Relaxed crystal structures

BaMo3O10 (P21/c), relaxed in r2SCAN:
{"group": "P2_1/c", "cell": {"a": 7.063, "b": 7.571, "c": 15.136, "beta": 106.34}, "sites": [["Ba", "4e", 0.1779, 0.1276, 0.3165], ["Mo", "4e", 0.2817, 0.1371, 0.6002], ["Mo", "4e", 0.3296, 0.6474, 0.6348], ["Mo", "4e", 0.3479, 0.6276, 0.4148], ["O", "4e", 0.1068, 0.1468, 0.6607], ["O", "4e", 0.111, 0.6113, 0.6617], ["O", "4e", 0.1464, 0.1297, 0.4877], ["O", "4e", 0.189, 0.6153, 0.3066], ["O", "4e", 0.1961, 0.636, 0.4909], ["O", "4e", 0.3439, 0.6127, 0.1195], ["O", "4e", 0.3663, 0.1205, 0.1149], ["O", "4e", 0.4318, 0.1128, 0.929], ["O", "4e", 0.4332, 0.6394, 0.9157], ["O", "4e", 0.4953, 0.135, 0.7577]]}
